Relaxed point defects in BaSiO3 (R-3m)

Each is one defect in a periodic cell, named by the atoms that it adds and removes. Nearby atoms may have rearranged, and its site needn't be the most stable one. Unless it was free, the lattice is the bulk crystal's, which may come from another functional.

Zn in place of one Si atom (Ba18O54Si17Zn), loosely relaxed in r2SCAN:
90
Lattice="-2.7759 -8.0134 6.6555 -8.3278 1.6027 6.6555 -8.3278 -1.6027 -6.6555" pbc="T T T"
O -9.925 -2.517 -4.497
Ba -8.328 -1.607 -2.448
O -9.937 -3.903 -2.206
O -6.721 -3.895 -2.193
O -5.529 -1.851 -2.189
O -11.118 -1.846 -2.213
Si -5.503 -3.25 -0.96
Si -11.131 -3.23 -0.975
Ba -8.346 -4.795 -0.064
Ba -11.11 -0.028 -0.062
Ba -11.096 -9.604 0.003
O -9.711 -7.215 -0.007
O -11.148 -4.901 -0.045
O -6.687 -2.568 0.02
O -9.943 -2.535 -0.025
O -12.598 -2.405 -0.033
O -4.053 -2.4 -0.047
Zn -8.194 -1.523 0.642
Si -11.108 -6.422 0.905
Si -13.893 -1.608 0.922
Si -2.765 -1.606 0.922
O -11.084 -7.78 2.142
O -12.291 -5.771 2.141
O -9.931 -5.718 2.143
O -6.723 -5.715 2.144
O -12.692 -0.936 2.148
O -3.951 -0.928 2.13
O -15.475 -5.737 2.179
O -13.916 -2.955 2.158
O -2.781 -2.964 2.16
O -15.052 -0.902 2.156
O -8.73 -2.747 2.323
O -9.513 -1.393 2.321
Ba -13.887 -8.015 2.368
Ba -8.312 -8.011 2.381
Ba -11.287 -3.308 2.356
Ba -16.653 -3.206 2.443
Ba -5.502 -3.188 2.383
O -7.098 -0.895 2.361
Si -16.65 -6.41 3.335
Si -11.099 -6.428 3.301
Si -5.547 -6.411 3.309
Si -13.889 -1.591 3.314
Si -2.774 -1.6 3.304
Si -8.165 -1.511 3.512
Ba -13.898 -4.817 4.257
Ba -8.341 -4.804 4.309
Ba -2.78 -4.814 4.254
Ba -11.108 -0.021 4.293
Ba -5.499 0.035 4.285
O -12.288 -7.081 4.447
O -15.471 -7.086 4.496
O -9.923 -7.069 4.464
O -6.729 -7.094 4.474
O -4.377 -7.103 4.47
O -5.554 -5.058 4.48
O -16.653 -5.05 4.502
O -11.109 -5.041 4.476
O -12.693 -2.295 4.479
O -3.959 -2.285 4.48
O -8.313 -0.176 4.547
O -7.084 -2.294 4.558
O -9.431 -2.243 4.648
Si -16.654 -6.408 5.728
Si -11.127 -6.35 5.688
Si -5.541 -6.42 5.703
Si -8.339 -1.601 5.856
O -5.545 -8.016 6.634
O -12.519 -5.551 6.618
O -6.929 -5.612 6.65
O -4.173 -5.647 6.641
O -9.649 -5.514 6.624
O -13.84 -3.259 6.624
O -16.66 -8.005 6.657
Ba -8.316 -8.007 6.651
O -11.123 -7.712 6.67
O -15.282 -5.617 6.654
Ba -11.082 -3.192 6.677
O -8.291 -3.174 6.735
Ba -5.558 -3.224 6.652
O -9.678 -0.78 6.72
O -6.979 -0.797 6.688
Si -13.856 -4.794 7.559
Si -8.323 -4.798 7.601
O -13.862 -6.172 8.793
O -8.327 -6.164 8.813
O -12.694 -4.126 8.817
O -9.506 -4.129 8.84
Ba -11.062 -6.379 9.038
O -9.495 -5.484 11.149

Zn in place of one Si atom (Ba18O54Si17Zn, charge -1, atomic moments summing to 0.9 μB), loosely relaxed in r2SCAN:
90
Lattice="-2.7759 -8.0134 6.6555 -8.3278 1.6027 6.6555 -8.3278 -1.6027 -6.6555" pbc="T T T"
O -9.92 -2.519 -4.498
Ba -8.324 -1.593 -2.396
O -9.937 -3.902 -2.205
O -6.721 -3.898 -2.2
O -11.12 -1.855 -2.203
O -5.537 -1.848 -2.202
Si -11.142 -3.239 -0.967
Si -5.516 -3.233 -0.954
O -11.147 -4.897 -0.055
Ba -11.102 -9.612 -0.001
O -9.711 -7.214 -0.014
Ba -8.323 -4.781 -0.003
O -9.946 -2.55 -0.008
O -6.715 -2.529 -0.003
O -15.282 -2.392 0.047
O -12.583 -2.407 -0.035
O -4.071 -2.4 -0.032
Ba -11.084 -0.018 0.031
Ba -5.572 -0.015 -0.004
Zn -8.361 -1.582 0.802
Si -11.111 -6.403 0.904
Si -13.889 -1.62 0.926
Si -2.766 -1.614 0.918
O -11.09 -7.761 2.138
O -12.277 -5.728 2.141
O -9.925 -5.711 2.132
O -6.713 -5.725 2.147
O -12.708 -0.929 2.14
O -3.947 -0.93 2.138
O -15.479 -5.753 2.17
O -13.876 -2.967 2.166
O -2.768 -2.965 2.158
O -15.06 -0.921 2.162
O -7.084 -0.944 2.34
Ba -13.881 -8.019 2.376
Ba -8.32 -8.004 2.374
Ba -16.659 -3.213 2.405
Ba -11.09 -3.182 2.383
Ba -5.551 -3.203 2.391
O -8.269 -3.009 2.356
O -9.584 -0.872 2.358
Si -11.098 -6.402 3.297
Si -5.545 -6.411 3.313
Si -13.88 -1.599 3.313
Si -2.771 -1.604 3.305
Si -8.367 -1.578 3.353
Ba -13.875 -4.813 4.251
Ba -8.307 -4.809 4.295
Ba -2.775 -4.818 4.251
Ba -11.113 0.015 4.282
Ba -5.544 -0.01 4.287
O -12.283 -7.073 4.439
O -9.916 -7.062 4.438
O -15.479 -7.101 4.491
O -6.728 -7.091 4.479
O -4.377 -7.095 4.481
O -16.651 -5.061 4.493
O -5.548 -5.059 4.486
O -11.102 -5.035 4.483
O -12.695 -2.288 4.488
O -3.965 -2.292 4.478
O -9.505 -2.284 4.572
O -7.156 -2.27 4.584
O -8.324 -0.234 4.555
Si -16.647 -6.412 5.724
Si -11.114 -6.367 5.686
Si -5.546 -6.42 5.715
Si -8.315 -1.594 5.751
O -5.546 -8.005 6.648
O -11.092 -7.753 6.633
O -15.283 -5.621 6.65
O -12.522 -5.559 6.622
O -4.172 -5.636 6.647
O -9.657 -5.531 6.627
O -13.845 -3.262 6.629
O -16.66 -8.001 6.656
O -6.924 -5.621 6.655
Ba -11.083 -3.199 6.666
O -8.311 -3.188 6.715
Ba -5.565 -3.218 6.657
O -9.69 -0.792 6.69
Si -13.855 -4.796 7.567
Si -8.341 -4.8 7.591
O -13.876 -6.157 8.797
O -8.334 -6.177 8.812
O -12.685 -4.13 8.825
O -9.504 -4.135 8.838
Ba -11.12 -6.431 9.032
Si -8.331 -4.82 9.986
O -9.502 -5.495 11.145

Rh in place of one Si atom (Ba18O54RhSi17, charge -1), loosely relaxed in r2SCAN:
90
Lattice="-2.7759 -8.0134 6.6555 -8.3278 1.6027 6.6555 -8.3278 -1.6027 -6.6555" pbc="T T T"
O -9.927 -2.517 -4.495
Ba -8.325 -1.597 -2.344
O -9.947 -3.902 -2.2
O -6.714 -3.9 -2.202
O -11.133 -1.852 -2.205
O -5.523 -1.848 -2.209
Si -11.164 -3.243 -0.972
Si -5.499 -3.242 -0.967
O -11.16 -4.902 -0.057
Ba -11.1 -9.609 0.005
O -9.714 -7.214 -0.015
Ba -8.329 -4.773 0.001
O -9.979 -2.557 -0.002
O -6.685 -2.537 -0.012
O -15.285 -2.395 0.043
O -12.597 -2.414 -0.045
O -4.059 -2.405 -0.045
Ba -11.078 -0.024 -0.002
Ba -5.579 -0.016 -0.006
Si -11.115 -6.41 0.908
Si -13.886 -1.618 0.925
Rh -8.331 -1.606 0.946
Si -2.768 -1.614 0.922
O -11.101 -7.773 2.14
O -12.286 -5.735 2.142
O -9.934 -5.721 2.131
O -6.718 -5.727 2.143
O -12.695 -0.935 2.136
O -3.956 -0.932 2.134
O -15.477 -5.74 2.167
O -13.879 -2.965 2.161
O -2.774 -2.963 2.16
O -15.054 -0.916 2.16
O -8.33 -3.018 2.325
O -9.555 -0.898 2.321
O -7.104 -0.897 2.317
Ba -13.884 -8.019 2.379
Ba -8.321 -8.01 2.373
Ba -16.654 -3.203 2.416
Ba -11.107 -3.209 2.386
Ba -5.55 -3.208 2.384
Si -11.103 -6.415 3.295
Si -5.547 -6.411 3.308
Si -13.878 -1.598 3.308
Si -2.777 -1.601 3.306
Si -8.328 -1.602 3.419
Ba -13.883 -4.814 4.243
Ba -2.778 -4.82 4.244
Ba -8.32 -4.823 4.282
Ba -11.11 0.014 4.277
Ba -5.547 0.014 4.279
O -12.289 -7.073 4.441
O -9.918 -7.066 4.439
O -15.477 -7.093 4.487
O -6.729 -7.094 4.474
O -4.377 -7.096 4.476
O -16.653 -5.053 4.491
O -5.552 -5.058 4.482
O -11.105 -5.034 4.471
O -12.683 -2.293 4.477
O -3.977 -2.295 4.47
O -9.502 -2.28 4.578
O -7.145 -2.277 4.572
O -8.326 -0.236 4.566
Si -16.65 -6.407 5.717
Si -11.114 -6.351 5.681
Si -5.549 -6.42 5.707
Si -8.32 -1.59 5.782
O -16.658 -8.003 6.649
O -5.548 -8.01 6.641
O -11.093 -7.731 6.636
O -15.282 -5.618 6.646
O -12.519 -5.551 6.616
O -6.93 -5.619 6.65
O -4.179 -5.639 6.646
O -9.659 -5.52 6.62
O -13.839 -3.263 6.62
Ba -11.082 -3.195 6.669
O -8.309 -3.182 6.709
Ba -5.57 -3.223 6.662
O -9.687 -0.792 6.702
Si -13.858 -4.796 7.563
Si -8.335 -4.798 7.591
O -13.869 -6.162 8.794
O -8.334 -6.166 8.808
O -12.69 -4.124 8.82
O -9.503 -4.125 8.832
Ba -11.102 -6.409 9.041
Si -8.328 -4.812 9.982
O -9.502 -5.488 11.141

Rh in place of one Si atom (Ba18O54RhSi17, charge +1, atomic moments summing to 1.9 μB), loosely relaxed in r2SCAN:
90
Lattice="-2.7759 -8.0134 6.6555 -8.3278 1.6027 6.6555 -8.3278 -1.6027 -6.6555" pbc="T T T"
O -9.927 -2.519 -4.492
Ba -8.328 -1.599 -2.42
O -9.949 -3.893 -2.176
O -6.71 -3.892 -2.177
O -11.126 -1.858 -2.18
O -5.532 -1.856 -2.178
Si -5.481 -3.251 -0.959
Si -11.176 -3.25 -0.963
Ba -11.101 -9.612 0.001
O -9.716 -7.213 -0.009
O -11.142 -4.851 -0.031
Ba -8.329 -4.834 -0.029
O -9.89 -2.505 -0.023
O -6.765 -2.499 -0.022
O -15.278 -2.402 0.025
O -12.545 -2.417 -0.026
O -4.109 -2.412 -0.026
O -13.88 -0.002 -0.005
O -2.774 -0.005 -0.011
Si -11.114 -6.416 0.918
Si -13.889 -1.61 0.931
Rh -8.324 -1.605 0.928
Si -2.765 -1.603 0.929
O -9.932 -5.724 2.142
O -6.719 -5.725 2.143
O -12.696 -0.932 2.147
O -3.957 -0.931 2.143
O -11.102 -7.771 2.151
O -15.48 -5.739 2.163
O -12.284 -5.736 2.151
O -13.88 -2.962 2.163
O -2.773 -2.959 2.161
O -15.053 -0.919 2.163
O -8.328 -3.005 2.273
O -9.539 -0.904 2.271
O -7.112 -0.902 2.271
Ba -13.89 -8.016 2.38
Ba -8.317 -8.008 2.376
Ba -16.655 -3.21 2.415
Ba -11.129 -3.222 2.396
Ba -5.526 -3.225 2.401
Si -11.103 -6.412 3.303
Si -5.551 -6.412 3.314
Si -13.876 -1.6 3.312
Si -2.779 -1.6 3.309
Si -8.327 -1.604 3.432
Ba -13.891 -4.818 4.245
Ba -8.314 -4.828 4.281
Ba -2.773 -4.821 4.256
Ba -11.111 0.022 4.277
Ba -5.542 0.018 4.28
O -15.48 -7.095 4.49
O -12.28 -7.073 4.468
O -9.927 -7.07 4.471
O -6.73 -7.094 4.48
O -4.376 -7.093 4.481
O -16.656 -5.055 4.492
O -5.551 -5.057 4.484
O -11.102 -5.032 4.472
O -12.682 -2.292 4.476
O -9.505 -2.282 4.54
O -7.146 -2.281 4.537
O -3.976 -2.294 4.472
O -8.326 -0.239 4.533
Si -16.661 -6.412 5.712
Si -5.541 -6.411 5.706
Si -11.109 -6.332 5.69
Si -8.322 -1.596 5.785
Ba -13.901 -8.002 6.626
Ba -8.306 -8.001 6.629
O -11.099 -7.816 6.63
O -15.271 -5.612 6.646
O -12.497 -5.573 6.63
O -9.694 -5.56 6.63
O -6.941 -5.616 6.648
O -13.849 -3.23 6.632
O -4.171 -5.625 6.65
Ba -11.079 -3.194 6.677
O -8.319 -3.188 6.686
Ba -5.574 -3.223 6.668
O -9.697 -0.796 6.681
Si -13.865 -4.801 7.577
Si -8.33 -4.804 7.596
O -13.868 -6.163 8.797
O -8.338 -6.17 8.808
O -12.694 -4.124 8.818
O -9.505 -4.129 8.824
Ba -11.103 -6.379 9.058
Si -8.328 -4.812 9.981
O -9.504 -5.49 11.144

Rh in place of one Si atom (Ba18O54RhSi17, charge -3, atomic moments summing to 2 μB), loosely relaxed in r2SCAN:
90
Lattice="-2.7759 -8.0134 6.6555 -8.3278 1.6027 6.6555 -8.3278 -1.6027 -6.6555" pbc="T T T"
O -9.919 -2.512 -4.487
Ba -8.319 -1.599 -2.349
O -9.963 -3.914 -2.205
O -6.703 -3.902 -2.208
O -11.15 -1.864 -2.213
O -5.503 -1.853 -2.228
Si -11.234 -3.284 -0.991
Si -5.438 -3.278 -0.978
O -11.218 -4.986 -0.101
O -12.684 -2.427 -0.074
O -3.978 -2.411 -0.069
O -9.715 -7.222 -0.016
Ba -8.335 -4.697 0.049
O -6.516 -2.606 0.03
Ba -16.645 -0.004 -0.003
Ba -5.637 -0.049 0.039
O -10.159 -2.666 0.052
O -15.3 -2.379 0.065
Ba -11.022 -0.071 0.054
Rh -8.346 -1.62 0.681
Si -11.129 -6.423 0.89
Si -13.904 -1.631 0.913
Si -2.751 -1.619 0.91
O -11.107 -7.781 2.131
O -12.298 -5.745 2.139
O -9.95 -5.725 2.111
O -6.708 -5.726 2.139
O -12.705 -0.945 2.118
O -3.945 -0.94 2.122
O -15.469 -5.735 2.179
O -13.889 -2.97 2.17
O -2.765 -2.968 2.167
O -15.059 -0.91 2.161
Ba -13.895 -8.031 2.381
Ba -8.314 -8.01 2.371
Ba -16.652 -3.192 2.405
Ba -11.061 -3.177 2.412
Ba -5.601 -3.179 2.399
O -8.331 -3.096 2.423
O -9.621 -0.865 2.41
O -7.04 -0.862 2.403
Si -16.656 -6.409 3.334
Si -11.106 -6.418 3.277
Si -5.538 -6.407 3.307
Si -13.879 -1.594 3.298
Si -8.327 -1.602 3.286
Si -2.775 -1.603 3.295
Ba -13.893 -4.812 4.241
Ba -2.777 -4.831 4.234
Ba -8.307 -4.799 4.305
Ba -11.089 0.008 4.286
Ba -5.571 0.017 4.288
O -12.294 -7.061 4.427
O -9.92 -7.047 4.414
O -15.472 -7.088 4.485
O -6.726 -7.095 4.467
O -4.374 -7.097 4.477
O -5.544 -5.062 4.49
O -16.65 -5.046 4.495
O -11.111 -5.012 4.457
O -12.667 -2.307 4.465
O -4.001 -2.311 4.452
O -9.506 -2.279 4.621
O -7.133 -2.273 4.607
O -8.324 -0.218 4.589
Si -16.637 -6.401 5.728
Si -5.558 -6.432 5.715
Si -11.133 -6.287 5.66
Si -8.315 -1.576 5.716
O -5.543 -8.003 6.646
O -12.542 -5.506 6.59
O -9.62 -5.451 6.607
O -13.809 -3.302 6.598
O -16.662 -7.982 6.656
O -11.078 -7.553 6.67
O -4.191 -5.671 6.653
O -15.293 -5.621 6.651
O -6.907 -5.632 6.665
Ba -11.052 -3.176 6.693
O -8.29 -3.176 6.743
Ba -5.595 -3.226 6.667
O -9.671 -0.775 6.726
Si -13.846 -4.789 7.554
Si -8.337 -4.778 7.592
O -13.863 -6.154 8.785
O -8.331 -6.15 8.807
O -12.682 -4.122 8.826
O -9.5 -4.111 8.851
Ba -11.096 -6.47 9.05
O -9.499 -5.481 11.144

Rh in place of one Si atom (Ba18O54RhSi17, charge -2, atomic moments summing to 1 μB), loosely relaxed in r2SCAN:
90
Lattice="-2.7759 -8.0134 6.6555 -8.3278 1.6027 6.6555 -8.3278 -1.6027 -6.6555" pbc="T T T"
Ba -8.325 -1.604 -6.651
O -9.916 -2.518 -4.496
Ba -8.328 -1.602 -2.324
O -9.96 -3.918 -2.213
O -6.71 -3.897 -2.203
O -11.139 -1.863 -2.218
O -5.512 -1.848 -2.219
Si -11.213 -3.283 -0.991
Si -5.478 -3.248 -0.971
O -11.204 -4.972 -0.092
O -12.667 -2.424 -0.055
O -4.042 -2.409 -0.055
O -9.715 -7.219 -0.016
Ba -8.344 -4.734 0.019
O -10.108 -2.641 0.022
O -6.635 -2.55 -0.015
Ba -11.055 -0.062 0.021
Ba -5.596 -0.023 0.032
O -2.774 -0.005 -0.022
O -15.312 -2.392 0.073
Si -11.127 -6.422 0.894
Si -13.902 -1.631 0.925
Rh -8.291 -1.588 0.871
Si -2.764 -1.619 0.91
O -11.104 -7.777 2.135
O -12.292 -5.739 2.139
O -9.944 -5.718 2.117
O -6.715 -5.728 2.14
O -12.696 -0.942 2.129
O -3.944 -0.935 2.121
O -15.475 -5.73 2.17
O -13.884 -2.969 2.173
O -2.774 -2.968 2.156
O -15.055 -0.912 2.165
O -8.287 -3.019 2.343
O -9.525 -0.872 2.32
Ba -13.89 -8.026 2.376
Ba -8.319 -8.011 2.371
Ba -16.657 -3.198 2.415
Ba -11.075 -3.188 2.388
Ba -5.566 -3.184 2.387
O -6.99 -0.837 2.475
Si -16.654 -6.406 3.331
Si -11.105 -6.414 3.282
Si -5.544 -6.411 3.304
Si -13.876 -1.597 3.305
Si -2.773 -1.602 3.292
Si -8.272 -1.577 3.373
Ba -13.887 -4.809 4.243
Ba -2.781 -4.83 4.233
Ba -8.313 -4.805 4.282
Ba -11.091 0.005 4.267
Ba -5.535 0.035 4.32
O -12.292 -7.069 4.429
O -9.918 -7.056 4.422
O -15.471 -7.081 4.487
O -6.729 -7.097 4.468
O -4.376 -7.1 4.47
O -5.549 -5.062 4.481
O -16.653 -5.044 4.493
O -11.108 -5.025 4.463
O -12.677 -2.297 4.474
O -3.994 -2.306 4.456
O -9.497 -2.276 4.572
O -7.143 -2.282 4.616
O -8.334 -0.227 4.598
Si -16.645 -6.399 5.724
Si -5.556 -6.429 5.706
Si -11.122 -6.331 5.666
Si -8.33 -1.588 5.758
O -11.086 -7.673 6.629
O -15.286 -5.614 6.648
O -12.53 -5.538 6.602
O -9.65 -5.497 6.615
O -13.834 -3.27 6.614
O -16.662 -7.983 6.66
O -4.197 -5.669 6.651
O -6.926 -5.626 6.651
Ba -11.079 -3.191 6.672
O -8.32 -3.185 6.724
Ba -5.589 -3.23 6.669
O -9.698 -0.796 6.708
Si -13.857 -4.795 7.557
Si -8.343 -4.788 7.591
O -13.868 -6.162 8.788
O -8.329 -6.15 8.807
O -12.689 -4.127 8.816
O -9.505 -4.118 8.841
Ba -11.084 -6.439 9.04
O -9.498 -5.481 11.142

Rh in place of one Si atom (Ba18O54RhSi17, atomic moments summing to 1 μB), loosely relaxed in r2SCAN:
90
Lattice="-2.7759 -8.0134 6.6555 -8.3278 1.6027 6.6555 -8.3278 -1.6027 -6.6555" pbc="T T T"
Ba -8.328 -1.601 -6.651
O -9.928 -2.52 -4.498
Ba -8.339 -1.607 -2.388
O -9.952 -3.903 -2.195
O -6.715 -3.898 -2.186
O -11.133 -1.853 -2.198
O -5.534 -1.852 -2.185
Si -11.164 -3.242 -0.967
Si -5.498 -3.243 -0.963
O -9.717 -7.216 -0.011
O -11.161 -4.887 -0.047
Ba -8.348 -4.8 -0.024
O -9.953 -2.545 -0.004
O -6.741 -2.491 -0.02
O -15.292 -2.399 0.039
O -12.585 -2.416 -0.036
O -4.096 -2.409 -0.036
Ba -11.107 -0.02 -0.026
Si -11.12 -6.412 0.913
Si -13.891 -1.617 0.928
Rh -8.312 -1.592 0.943
Si -2.771 -1.609 0.925
O -11.106 -7.773 2.147
O -12.29 -5.736 2.147
O -9.937 -5.723 2.138
O -6.725 -5.726 2.144
O -12.7 -0.933 2.144
O -3.96 -0.932 2.135
O -15.482 -5.736 2.165
O -13.883 -2.964 2.163
O -2.78 -2.963 2.155
O -15.057 -0.917 2.162
O -8.324 -3.001 2.291
O -9.54 -0.897 2.285
O -7.094 -0.887 2.32
Ba -13.892 -8.022 2.382
Ba -8.325 -8.011 2.374
Ba -16.662 -3.203 2.418
Ba -11.118 -3.213 2.377
Ba -5.533 -3.215 2.397
Si -11.108 -6.413 3.299
Si -5.554 -6.411 3.312
Si -13.882 -1.601 3.311
Si -2.78 -1.6 3.305
Si -8.311 -1.592 3.434
Ba -13.889 -4.816 4.248
Ba -8.32 -4.82 4.28
Ba -2.779 -4.815 4.252
Ba -11.112 0.014 4.274
Ba -5.535 0.018 4.287
O -15.48 -7.091 4.489
O -12.287 -7.072 4.459
O -9.927 -7.068 4.463
O -6.733 -7.093 4.479
O -4.38 -7.093 4.478
O -16.657 -5.053 4.494
O -5.554 -5.057 4.483
O -11.106 -5.035 4.473
O -12.687 -2.29 4.478
O -9.502 -2.278 4.544
O -3.976 -2.292 4.472
O -7.144 -2.277 4.561
O -8.327 -0.233 4.554
Si -16.659 -6.411 5.716
Si -5.546 -6.413 5.707
Si -11.115 -6.345 5.688
Si -8.324 -1.592 5.789
Ba -8.316 -8.004 6.645
O -5.552 -8.016 6.639
O -11.078 -7.787 6.636
O -15.276 -5.613 6.647
O -12.507 -5.57 6.628
O -6.939 -5.613 6.649
O -4.181 -5.637 6.65
O -9.68 -5.541 6.627
O -13.856 -3.234 6.633
O -16.659 -8.007 6.652
Ba -11.087 -3.195 6.672
O -8.323 -3.183 6.696
Ba -5.572 -3.219 6.663
O -9.701 -0.798 6.685
Si -13.87 -4.801 7.574
Si -8.338 -4.798 7.595
O -13.874 -6.164 8.798
O -8.338 -6.166 8.809
O -12.698 -4.125 8.816
O -9.509 -4.126 8.831
Ba -11.102 -6.386 9.051
Si -8.33 -4.81 9.983
O -9.506 -5.489 11.143

Co in place of one Si atom (Ba18CoO54Si17, charge -1), loosely relaxed in r2SCAN:
90
Lattice="-2.7759 -8.0134 6.6555 -8.3278 1.6027 6.6555 -8.3278 -1.6027 -6.6555" pbc="T T T"
O -9.928 -2.52 -4.499
Ba -8.321 -1.6 -2.31
O -9.941 -3.899 -2.195
O -6.719 -3.898 -2.196
O -11.125 -1.85 -2.197
O -5.529 -1.849 -2.199
Si -11.129 -3.221 -0.954
Si -5.532 -3.221 -0.95
Ba -11.101 -9.611 0.005
O -9.713 -7.215 -0.011
O -11.144 -4.879 -0.04
Ba -8.329 -4.767 0.006
O -9.903 -2.512 -0.008
O -6.759 -2.503 -0.011
O -15.281 -2.398 0.023
O -12.569 -2.406 -0.034
O -4.087 -2.401 -0.031
Ba -11.066 -0.022 0.006
Ba -5.59 -0.023 0
Si -11.11 -6.409 0.916
Si -13.882 -1.612 0.926
Si -2.774 -1.609 0.925
Co -8.326 -1.603 0.996
O -11.101 -7.769 2.145
O -12.282 -5.734 2.148
O -9.93 -5.722 2.141
O -6.722 -5.73 2.148
O -12.694 -0.931 2.143
O -3.958 -0.929 2.143
O -15.477 -5.738 2.163
O -13.877 -2.965 2.157
O -2.776 -2.964 2.157
O -15.052 -0.918 2.155
O -8.328 -2.988 2.264
O -9.528 -0.912 2.261
O -7.126 -0.909 2.261
Ba -13.875 -8.019 2.382
Ba -8.328 -8.012 2.381
Ba -16.651 -3.196 2.407
Ba -11.103 -3.208 2.373
Ba -5.558 -3.206 2.374
Si -11.102 -6.413 3.307
Si -5.55 -6.411 3.315
Si -13.879 -1.601 3.312
Si -2.777 -1.602 3.31
Si -8.327 -1.601 3.372
Ba -13.877 -4.808 4.251
Ba -8.32 -4.82 4.275
Ba -2.78 -4.816 4.256
Ba -11.106 0.01 4.272
Ba -5.551 0.006 4.276
O -15.476 -7.092 4.488
O -12.288 -7.078 4.452
O -9.919 -7.072 4.455
O -6.731 -7.094 4.48
O -4.378 -7.095 4.481
O -16.653 -5.052 4.49
O -5.554 -5.057 4.486
O -11.103 -5.047 4.484
O -12.696 -2.284 4.486
O -9.503 -2.282 4.542
O -7.148 -2.28 4.54
O -3.963 -2.286 4.48
O -8.327 -0.239 4.535
Si -16.646 -6.406 5.718
Si -11.11 -6.389 5.702
Si -5.555 -6.42 5.71
Si -8.322 -1.593 5.751
O -16.655 -8.008 6.65
O -5.553 -8.011 6.645
O -11.098 -7.809 6.642
O -15.277 -5.616 6.649
O -12.513 -5.566 6.63
O -4.178 -5.634 6.65
O -9.672 -5.545 6.633
O -13.852 -3.249 6.632
O -6.934 -5.618 6.653
Ba -11.094 -3.199 6.663
O -8.314 -3.188 6.688
Ba -5.559 -3.217 6.657
O -9.695 -0.796 6.681
Si -13.865 -4.8 7.569
Si -8.332 -4.804 7.589
O -13.875 -6.163 8.802
O -8.331 -6.168 8.814
O -12.695 -4.126 8.822
O -9.501 -4.126 8.827
Ba -11.108 -6.418 9.03
Si -8.327 -4.81 9.983
O -9.501 -5.489 11.143

Co in place of one Si atom (Ba18CoO54Si17, charge +1, atomic moments summing to 1.9 μB), relaxed in r2SCAN:
90
Lattice="-2.7759 -8.0134 6.6555 -8.3278 1.6027 6.6555 -8.3278 -1.6027 -6.6555" pbc="T T T"
O -9.931 -2.526 -4.491
Ba -8.324 -1.599 -2.419
O -9.934 -3.884 -2.161
O -6.721 -3.886 -2.164
O -11.109 -1.848 -2.162
O -5.545 -1.849 -2.162
Si -11.113 -3.21 -0.942
Si -5.541 -3.212 -0.942
Ba -11.102 -9.6 0.039
O -12.491 -7.212 0.003
O -9.714 -7.213 0
Ba -13.868 -4.82 0.04
O -11.102 -4.803 0.002
Ba -8.326 -4.825 -0.038
O -5.549 -4.805 0.003
O -15.268 -2.407 0.008
O -12.49 -2.404 0
O -9.713 -2.402 -0.008
O -6.938 -2.405 -0.008
O -4.162 -2.404 0
O -13.878 -0.006 -0.002
O -8.325 -0.003 -0.009
O -2.775 -0.004 -0.002
Si -11.094 -6.405 0.94
Si -13.866 -1.599 0.943
Si -8.325 -1.601 0.884
Si -2.784 -1.598 0.943
O -8.326 -2.974 2.097
O -9.515 -0.916 2.096
O -7.137 -0.916 2.096
O -11.099 -7.762 2.162
O -15.481 -5.739 2.166
O -12.273 -5.725 2.163
O -9.919 -5.723 2.162
O -6.726 -5.73 2.162
O -13.87 -2.961 2.163
O -2.779 -2.961 2.163
O -15.045 -0.925 2.162
O -12.69 -0.924 2.164
O -3.958 -0.923 2.163
Ba -13.879 -8.011 2.393
Ba -8.325 -8.012 2.386
Ba -16.655 -3.21 2.42
Ba -11.113 -3.213 2.396
Ba -5.538 -3.215 2.395
Si -11.098 -6.406 3.326
Si -5.55 -6.411 3.328
Si -13.872 -1.603 3.328
Co -8.326 -1.603 3.327
Si -2.78 -1.603 3.328
Ba -13.877 -4.811 4.262
Ba -8.325 -4.823 4.26
Ba -2.775 -4.811 4.27
Ba -11.114 0.008 4.261
Ba -5.54 0.007 4.26
O -15.482 -7.098 4.493
O -12.274 -7.084 4.49
O -9.922 -7.083 4.492
O -6.727 -7.092 4.491
O -4.374 -7.093 4.494
O -16.656 -5.061 4.494
O -5.553 -5.052 4.493
O -11.097 -5.044 4.492
O -12.694 -2.283 4.493
O -3.961 -2.283 4.492
O -9.515 -2.291 4.559
O -7.139 -2.291 4.559
O -8.327 -0.233 4.559
Si -16.661 -6.417 5.716
Si -11.1 -6.398 5.711
Si -5.544 -6.408 5.717
Si -8.328 -1.605 5.772
Ba -13.887 -8.003 6.616
Ba -8.315 -8.007 6.619
O -15.265 -5.611 6.653
O -12.485 -5.611 6.658
O -9.714 -5.61 6.656
O -6.943 -5.609 6.653
Ba -11.113 -3.213 6.692
O -8.327 -3.205 6.665
O -9.713 -0.802 6.664
Si -13.883 -4.812 7.595
Si -8.327 -4.822 7.6
O -13.875 -6.168 8.818
O -8.331 -6.175 8.819
O -12.7 -4.128 8.82
O -9.506 -4.136 8.819
Ba -11.103 -6.396 9.052
Si -8.33 -4.814 9.985
O -9.509 -5.497 11.149
